Relaxed structures: Rh7Pt5

The amount of Au in Rh7Pt5 was varied, by putting it in place of one Pt atom (next to 3 Pt and 9 Rh) in cells of 36, 24 and 12 atoms. In each cell the atoms and the lattice relaxed.

Rh7Pt5 (C2/m), relaxed in SG4 (VASP):
{"group": "C2/m", "cell": {"a": 11.509, "b": 3.826, "c": 8.587, "beta": 116.59}, "sites": [["Pt", "2d", 0, 0.5, 0.5], ["Pt", "4i", 0.0847, 0.5, 0.2519], ["Pt", "4i", 0.1664, 0.5, 0.9998], ["Rh", "2a", 0, 0, 0], ["Rh", "4i", 0.0834, 0, 0.747], ["Rh", "4i", 0.1682, 0, 0.5005], ["Rh", "4i", 0.2487, 0.5, 0.7472]]}

Au substituting for Pt (next to 3 Pt and 9 Rh) in Rh7Pt5 (C2/m), 6.67% Au, relaxed in r2SCAN (our DFT code):
36
Lattice="5.8034 -5.7765 0.0015 5.8034 5.7765 0.0015 -3.8887 0 7.7435" pbc="T T T"
Pt 7.733 -3.854 0.003
Pt 3.875 -3.848 0.002
Rh 5.802 -1.944 0.021
Rh -0.001 0 0.002
Pt 3.854 0 0.023
Pt 7.755 0 0.019
Rh 5.802 1.944 0.021
Pt 3.875 3.848 0.002
Pt 7.733 3.854 0.003
Pt 5.818 0 1.935
Pt 5.804 -3.852 1.958
Rh 3.849 -1.927 1.966
Rh 7.741 -1.925 1.958
Rh 1.923 0 1.981
Rh 9.654 0 1.969
Rh 3.849 1.927 1.966
Rh 7.741 1.925 1.958
Pt 5.804 3.852 1.958
Rh -0.016 0 3.85
Pt 3.855 -3.849 3.874
Rh 1.91 -1.943 3.851
Rh 5.813 -1.923 3.873
Pt 3.875 0 3.855
Rh 7.709 0 3.87
Rh 1.91 1.943 3.851
Rh 5.813 1.923 3.873
Pt 3.855 3.849 3.874
Pt 1.91 -3.844 5.793
Rh -0.033 -1.932 5.784
Rh 3.886 -1.933 5.779
Rh -1.928 0 5.779
Au 1.913 0 5.799
Rh 5.779 0 5.786
Rh -0.033 1.932 5.784
Rh 3.886 1.933 5.779
Pt 1.91 3.844 5.793

Au substituting for Pt (next to 3 Pt and 9 Rh) in Rh7Pt5 (C2/m), 6.67% Au, relaxed in PBEsol (our DFT code):
36
Lattice="5.7698 -5.7454 0.0023 5.7698 5.7454 0.0023 -3.865 0 7.6975" pbc="T T T"
Pt 3.851 -3.828 0.003
Pt 7.689 -3.832 0.004
Rh 5.769 -1.932 0.02
Rh -0.001 0 0.002
Pt 3.832 0 0.021
Pt 7.709 0 0.02
Rh 5.769 1.932 0.02
Pt 3.851 3.828 0.003
Pt 7.689 3.832 0.004
Pt 5.771 -3.831 1.945
Rh 7.695 -1.915 1.947
Pt 5.783 0 1.927
Rh 7.695 1.915 1.947
Pt 5.771 3.831 1.945
Rh 3.829 -1.916 1.951
Rh 1.913 0 1.965
Rh 9.6 0 1.955
Rh 3.829 1.916 1.951
Rh 1.901 -1.932 3.83
Rh -0.015 0 3.83
Pt 3.852 0 3.834
Rh 7.668 0 3.848
Rh 1.901 1.932 3.83
Pt 3.834 -3.829 3.852
Rh 5.777 -1.913 3.852
Rh 5.777 1.913 3.852
Pt 3.834 3.829 3.852
Rh 3.861 -1.923 5.75
Rh -1.92 0 5.748
Rh 3.861 1.923 5.75
Pt 1.899 -3.825 5.76
Rh -0.031 -1.923 5.751
Au 1.902 0 5.764
Rh 5.748 0 5.754
Rh -0.031 1.923 5.751
Pt 1.899 3.825 5.76

Au substituting for Pt (next to 3 Pt and 9 Rh) in Rh7Pt5 (C2/m), 6.67% Au, relaxed in SG4 (VASP):
36
Lattice="5.764 -5.7403 0.0028 5.764 5.7403 0.0028 -3.8606 0 7.6898" pbc="T T T"
Pt 3.847 -3.825 0.003
Pt 7.681 -3.829 0.005
Rh 5.763 -1.93 0.02
Rh -0.001 0 0.002
Pt 3.829 0 0.021
Pt 7.701 0 0.02
Rh 5.763 1.93 0.02
Pt 3.847 3.825 0.003
Pt 7.681 3.829 0.005
Pt 5.765 -3.827 1.943
Rh 3.826 -1.915 1.949
Rh 7.687 -1.913 1.945
Pt 5.777 0 1.925
Rh 3.826 1.915 1.949
Rh 7.687 1.913 1.945
Pt 5.765 3.827 1.943
Rh 1.912 0 1.962
Rh 9.591 0 1.953
Pt 3.831 -3.825 3.848
Rh 1.9 -1.93 3.827
Rh 5.771 -1.911 3.848
Rh -0.015 0 3.826
Pt 3.848 0 3.831
Rh 7.661 0 3.845
Rh 1.9 1.93 3.827
Rh 5.771 1.911 3.848
Pt 3.831 3.825 3.848
Rh -0.03 -1.921 5.747
Rh 3.857 -1.921 5.745
Rh -1.918 0 5.744
Rh -0.03 1.921 5.747
Rh 3.857 1.921 5.745
Pt 1.899 -3.821 5.755
Au 1.901 0 5.759
Rh 5.743 0 5.75
Pt 1.899 3.821 5.755

Au substituting for Pt (next to 3 Pt and 9 Rh) in Rh7Pt5 (C2/m), 6.67% Au, relaxed in HSE06 (our DFT code):
36
Lattice="5.7762 -5.7428 -0.0054 5.7762 5.7428 -0.0054 -3.8797 0 7.7241" pbc="T T T"
Pt 3.859 -3.822 -0.002
Rh 5.775 -1.933 0.018
Rh -0.003 0 0.005
Pt 3.832 0 0.024
Pt 7.727 0 0.004
Rh 5.775 1.933 0.018
Pt 3.859 3.822 -0.002
Rh 7.704 -1.912 1.94
Pt 5.793 0 1.919
Rh 7.704 1.912 1.94
Pt 5.774 -3.83 1.951
Rh 3.826 -1.916 1.966
Rh 1.909 0 1.984
Rh 9.602 0 1.959
Rh 3.826 1.916 1.966
Pt 5.774 3.83 1.951
Rh 1.893 -1.93 3.839
Rh 5.789 -1.909 3.846
Rh -0.014 0 3.832
Pt 3.849 0 3.839
Rh 7.663 0 3.848
Rh 1.893 1.93 3.839
Rh 5.789 1.909 3.846
Pt 3.828 -3.826 3.86
Pt 3.828 3.826 3.86
Rh 3.865 -1.919 5.747
Rh 3.865 1.919 5.747
Pt 1.889 -3.817 5.77
Rh -0.039 -1.918 5.761
Rh -1.92 0 5.754
Au 1.897 0 5.786
Rh 5.74 0 5.755
Rh -0.039 1.918 5.761
Pt 1.889 3.817 5.77
Pt 3.816 -3.832 7.715
Pt 3.816 3.832 7.715

Au substituting for Pt (next to 3 Pt and 9 Rh) in Rh7Pt5 (C2/m), 10% Au, relaxed in r2SCAN (our DFT code):
24
Lattice="-5.8116 1.9267 -0.0054 -0.0005 7.7052 0.0032 -1.9235 -1.9294 -7.7494" pbc="T T T"
Rh -1.925 -1.907 -7.727
Pt -3.859 -0.003 -7.745
Pt -5.796 1.923 -7.749
Rh -1.923 1.901 -7.728
Pt -3.869 3.85 -7.735
Pt -5.791 5.777 -7.731
Pt -1.912 -0.003 -5.793
Rh -3.877 1.922 -5.785
Rh -5.805 3.849 -5.794
Pt -1.922 3.851 -5.805
Rh -3.879 5.779 -5.783
Rh -5.794 7.705 -5.778
Pt -3.862 -0.001 -3.886
Rh -5.821 1.945 -3.9
Rh -1.915 1.923 -3.881
Pt -3.866 3.851 -3.882
Rh -5.821 5.759 -3.903
Rh -1.929 5.778 -3.894
Rh -1.966 0.017 -1.961
Rh -3.849 1.944 -1.969
Rh -1.943 3.833 -1.962
Pt -5.817 3.852 -1.959
Rh -3.827 5.76 -1.967
Au -5.817 7.705 -1.948

Au substituting for Pt (next to 3 Pt and 9 Rh) in Rh7Pt5 (C2/m), 10% Au, relaxed in PBEsol (our DFT code):
24
Lattice="-5.7766 1.9173 -0.0056 -0.0008 7.667 0.0025 -1.912 -1.9191 -7.701" pbc="T T T"
Rh -1.913 -1.899 -7.681
Pt -3.836 -0.002 -7.698
Pt -5.762 1.915 -7.701
Rh -1.912 1.895 -7.682
Pt -3.846 3.831 -7.687
Pt -5.756 5.749 -7.685
Pt -1.901 -0.002 -5.758
Rh -3.853 1.914 -5.752
Rh -5.77 3.831 -5.758
Pt -1.91 3.832 -5.768
Rh -3.853 5.751 -5.75
Rh -5.761 7.667 -5.746
Pt -3.838 0 -3.862
Rh -5.784 1.934 -3.875
Rh -1.905 1.914 -3.855
Pt -3.843 3.832 -3.858
Rh -5.784 5.732 -3.878
Rh -1.92 5.75 -3.868
Rh -3.828 1.933 -1.953
Rh -3.809 5.733 -1.952
Rh -1.95 0.016 -1.948
Pt -5.783 3.833 -1.946
Rh -1.932 3.816 -1.949
Au -5.782 7.667 -1.938

Au substituting for Pt (next to 3 Pt and 9 Rh) in Rh7Pt5 (C2/m), 10% Au, relaxed in SG4 (VASP):
24
Lattice="-5.7708 1.9156 -0.0055 -0.0007 7.6604 0.0024 -1.9099 -1.9173 -7.6933" pbc="T T T"
Rh -1.911 -1.898 -7.674
Pt -3.833 -0.002 -7.69
Pt -5.756 1.913 -7.693
Rh -1.91 1.893 -7.675
Pt -3.842 3.828 -7.68
Pt -5.75 5.744 -7.677
Pt -1.9 -0.002 -5.753
Rh -5.764 3.828 -5.754
Pt -1.908 3.829 -5.763
Rh -3.848 1.912 -5.747
Rh -3.849 5.746 -5.746
Rh -5.755 7.661 -5.742
Pt -3.833 0 -3.859
Rh -5.777 1.932 -3.87
Rh -1.904 1.913 -3.852
Pt -3.839 3.829 -3.854
Rh -5.778 5.727 -3.873
Rh -1.918 5.745 -3.864
Rh -3.824 1.931 -1.95
Rh -1.947 0.016 -1.945
Pt -5.776 3.83 -1.944
Rh -1.93 3.813 -1.946
Rh -3.807 5.729 -1.949
Au -5.776 7.66 -1.936

Au substituting for Pt (next to 3 Pt and 9 Rh) in Rh7Pt5 (C2/m), 10% Au, relaxed in HSE06 (our DFT code):
24
Lattice="-5.7851 1.9136 -0.0006 0.0017 7.6597 0.0067 -1.9103 -1.9221 -7.7252" pbc="T T T"
Rh -1.916 -1.896 -7.698
Pt -3.836 -0.008 -7.714
Rh -1.907 1.881 -7.697
Pt -3.845 3.822 -7.703
Pt -5.759 5.738 -7.7
Pt -1.895 -0.008 -5.766
Rh -3.855 1.903 -5.756
Rh -5.777 3.82 -5.774
Pt -1.909 3.827 -5.781
Rh -3.861 5.745 -5.753
Rh -5.761 7.658 -5.745
Pt -3.844 -0.006 -3.867
Rh -5.794 1.93 -3.885
Rh -1.897 1.908 -3.876
Pt -3.848 3.828 -3.871
Rh -5.795 5.722 -3.884
Rh -1.909 5.742 -3.884
Rh -1.959 0.018 -1.957
Rh -3.829 1.933 -1.968
Pt -5.792 3.826 -1.954
Rh -1.931 3.806 -1.958
Rh -3.802 5.722 -1.964
Au -5.788 7.657 -1.928
Pt -3.852 3.829 -0.001

Au substituting for Pt (next to 3 Pt and 9 Rh) in Rh7Pt5 (C2/m), 20% Au, relaxed in r2SCAN (our DFT code):
12
Lattice="0 -3.8563 0 5.8245 1.9282 0.0037 1.9246 1.9282 7.7717" pbc="T T T"
Pt 1.951 -1.928 0.025
Pt 3.875 0 0.022
Rh 5.822 1.928 0.05
Rh 3.866 -1.928 1.973
Rh 1.937 0 1.976
Pt 5.83 0 1.956
Rh 1.92 -1.928 3.838
Pt 3.882 0 3.871
Rh 5.818 1.928 3.859
Au 1.922 0 5.819
Rh 5.772 0 5.807
Rh 3.926 1.928 5.801

Au substituting for Pt (next to 3 Pt and 9 Rh) in Rh7Pt5 (C2/m), 20% Au, relaxed in PBEsol (our DFT code):
12
Lattice="0 -3.8372 0 5.7886 1.9186 0.0043 1.9136 1.9186 7.7211" pbc="T T T"
Pt 1.939 -1.919 0.023
Pt 3.851 0 0.022
Rh 5.787 1.919 0.045
Pt 5.794 0 1.943
Rh 3.844 -1.919 1.958
Rh 1.925 0 1.961
Rh 1.91 -1.919 3.818
Pt 3.859 0 3.847
Rh 5.78 1.919 3.837
Au 1.91 0 5.78
Rh 5.741 0 5.771
Rh 3.896 1.919 5.767

Au substituting for Pt (next to 3 Pt and 9 Rh) in Rh7Pt5 (C2/m), 20% Au, relaxed in SG4 (VASP):
12
Lattice="0 -3.834 0 5.7829 1.917 0.0042 1.9116 1.917 7.7138" pbc="T T T"
Pt 1.937 -1.917 0.023
Pt 3.847 0 0.021
Rh 5.781 1.917 0.044
Pt 5.788 0 1.941
Rh 3.841 -1.917 1.955
Rh 1.923 0 1.958
Rh 1.909 -1.917 3.815
Pt 3.856 0 3.843
Rh 5.774 1.917 3.833
Au 1.909 0 5.775
Rh 5.736 0 5.767
Rh 3.89 1.917 5.763

Au substituting for Pt (next to 3 Pt and 9 Rh) in Rh7Pt5 (C2/m), 20% Au, relaxed in HSE06 (our DFT code):
12
Lattice="0 -3.8321 0 5.7993 1.916 -0.002 1.9086 1.916 7.7548" pbc="T T T"
Pt 1.943 -1.916 0.02
Pt 3.864 0 0.021
Rh 5.797 1.916 0.059
Rh 3.841 -1.916 1.972
Rh 1.924 0 1.967
Pt 5.802 0 1.954
Rh 1.906 -1.916 3.82
Rh 5.798 1.916 3.84
Pt 3.851 0 3.857
Au 1.909 0 5.81
Rh 5.738 0 5.79
Rh 3.912 1.916 5.775
